Relaxed surfaces of MgZn3O4 (Pm-3m)

Miller indices refer to the conventional cell with roughly a = 4.2 Å. A slab's termination, or an adsorbate's site, needn't be the most stable one. Unless it was free, the lattice is the bulk crystal's, which may come from another functional.

A (100) slab (3 Mg, 12 O and 9 Zn atoms), relaxed in r2SCAN with the first 8 atoms held:
24
Lattice="4.254 0 0 0 4.254 0 0 0 24.9549" pbc="T T F"
O 0 0 11.414
Zn 2.127 0 11.414
Zn 0 2.127 11.414
O 2.127 2.127 11.414
Mg 0 0 13.541
O 2.127 0 13.541
O 0 2.127 13.541
Zn 2.127 2.127 13.541
O 2.127 2.127 7.119
O 0 0 7.175
Zn 2.127 0 7.179
Zn 0 2.127 7.179
Mg 0 0 9.296
O 2.127 0 9.29
O 0 2.127 9.29
Zn 2.127 2.127 9.264
O 0 0 15.657
Zn 2.127 0 15.677
Zn 0 2.127 15.677
O 2.127 2.127 15.664
Mg 0 0 17.736
O 2.127 0 17.812
O 0 2.127 17.812
Zn 2.127 2.127 17.765

A (211) slab (6 Mg, 24 O and 18 Zn atoms), relaxed in r2SCAN:
48
Lattice="6.016 0 0 0 7.3681 0 0 0 24.74" pbc="T T F"
O 1.497 5.963 7.086
Zn 4.523 2.357 7.384
O 4.488 4.177 7.638
Zn 1.486 0.345 7.709
Zn 0.123 5.022 7.968
O 3.138 1.24 8.074
O 5.89 1.266 8.121
Mg 2.796 4.977 8.11
Zn 4.524 0.006 9.001
O 1.499 3.685 8.964
Zn 2.852 2.343 9.765
Mg 0.166 2.359 9.827
O 3.128 6.084 9.762
O 5.898 6.052 9.755
Zn 1.501 4.942 10.592
O 4.523 1.278 10.652
Zn 4.507 4.944 10.724
O 1.507 1.224 10.779
O 3.055 3.66 11.389
O 5.995 3.685 11.443
Zn 0.048 7.332 11.434
Mg 2.999 7.355 11.474
Zn 4.521 2.45 12.33
O 1.533 6.082 12.329
Zn 1.513 2.462 12.41
O 4.541 6.199 12.411
O 2.987 1.227 13.297
Zn 3.056 4.948 13.306
Mg 6.007 4.925 13.266
O 0.047 1.252 13.351
O 4.515 3.688 13.961
Zn 1.499 7.336 14.016
O 1.515 3.634 14.088
Zn 4.509 7.338 14.148
Mg 3.174 2.553 14.913
Zn 5.86 2.569 14.975
O 0.12 6.196 14.978
O 2.89 6.228 14.985
Zn 1.516 4.906 15.739
O 4.507 1.227 15.776
O 2.882 3.646 16.619
Mg 5.804 7.303 16.63
O 0.13 3.672 16.666
Zn 3.131 7.258 16.772
Zn 4.494 4.567 17.031
O 1.48 0.735 17.102
Zn 1.515 2.555 17.356
O 4.505 6.317 17.654

A (310) slab (8 Mg, 32 O and 24 Zn atoms), relaxed in r2SCAN with the first 20 atoms held:
64
Lattice="4.254 0 0 0 13.4522 0 0 0 25.0817" pbc="T T F"
O 0 2.018 11.196
Zn 2.127 2.018 11.196
O 0 8.744 11.196
Zn 2.127 8.744 11.196
Zn 0 0 11.868
O 2.127 0 11.868
Mg 0 6.726 11.868
O 2.127 6.726 11.868
O 0 4.708 12.541
Zn 2.127 4.708 12.541
O 0 11.434 12.541
Zn 2.127 11.434 12.541
Mg 0 2.69 13.213
O 2.127 2.69 13.213
Zn 0 9.417 13.213
O 2.127 9.417 13.213
O 0 0.673 13.886
Zn 2.127 0.673 13.886
O 0 7.399 13.886
Zn 2.127 7.399 13.886
O 0 0.388 7.175
Zn 2.127 0.363 7.239
O 2.127 5.198 7.834
O 2.127 11.938 7.859
Zn 0 11.986 7.87
Mg 0 5.158 7.954
Zn 2.127 10.059 8.548
O 0 3.314 8.592
Zn 2.127 3.36 8.577
O 0 10.084 8.551
O 2.127 1.348 9.037
Mg 0 1.326 9.052
O 2.127 8.15 9.153
Zn 0 8.17 9.216
Zn 2.127 6.133 9.677
O 0 6.163 9.724
Zn 2.127 12.742 9.878
O 0 12.781 9.889
Zn 0 3.996 10.557
O 2.127 4.03 10.57
Mg 0 10.772 10.559
O 2.127 10.77 10.565
Zn 0 5.382 14.546
O 2.127 5.372 14.519
Mg 0 12.138 14.514
O 2.127 12.11 14.518
O 0 3.366 15.206
Zn 2.127 3.381 15.203
O 0 10.024 15.369
Zn 2.127 10.027 15.412
Mg 0 7.987 15.835
O 2.127 8.011 15.902
O 2.127 1.337 16.09
Zn 0 1.363 16.138
Zn 2.127 6.099 16.526
O 0 12.814 16.478
Zn 2.127 12.788 16.507
O 0 6.098 16.565
Mg 0 4.164 17.146
O 2.127 4.2 17.198
Zn 0 10.996 17.178
O 2.127 10.954 17.272
Zn 2.127 2.341 17.882
O 0 2.327 17.958

A (110) slab (4 Mg, 16 O and 12 Zn atoms), relaxed in r2SCAN:
32
Lattice="4.254 0 0 0 6.016 0 0 0 26.352" pbc="T T F"
O 0 4.507 7.287
Zn 2.127 4.507 7.355
O 2.127 3.046 8.705
Mg 0 3.094 8.749
Zn 0 5.932 8.679
O 2.127 5.981 8.682
O 0 1.464 10.021
Zn 2.127 1.498 10.038
Zn 2.127 4.519 10.22
O 0 4.492 10.268
Mg 0 0.018 11.668
O 2.127 0.022 11.672
Zn 0 3.01 11.696
O 2.127 2.995 11.676
O 0 1.532 13.129
Zn 2.127 1.51 13.158
O 0 4.54 13.223
Zn 2.127 4.518 13.194
Zn 0 0.002 14.656
Mg 0 3.026 14.684
O 2.127 3.03 14.68
O 2.127 6.003 14.676
O 0 1.484 16.084
Zn 2.127 1.511 16.132
O 0 4.472 16.331
Zn 2.127 4.506 16.314
O 2.127 0.038 17.647
Mg 0 0.086 17.603
Zn 0 2.924 17.673
O 2.127 2.973 17.67
Zn 2.127 1.499 18.997
O 0 1.499 19.065
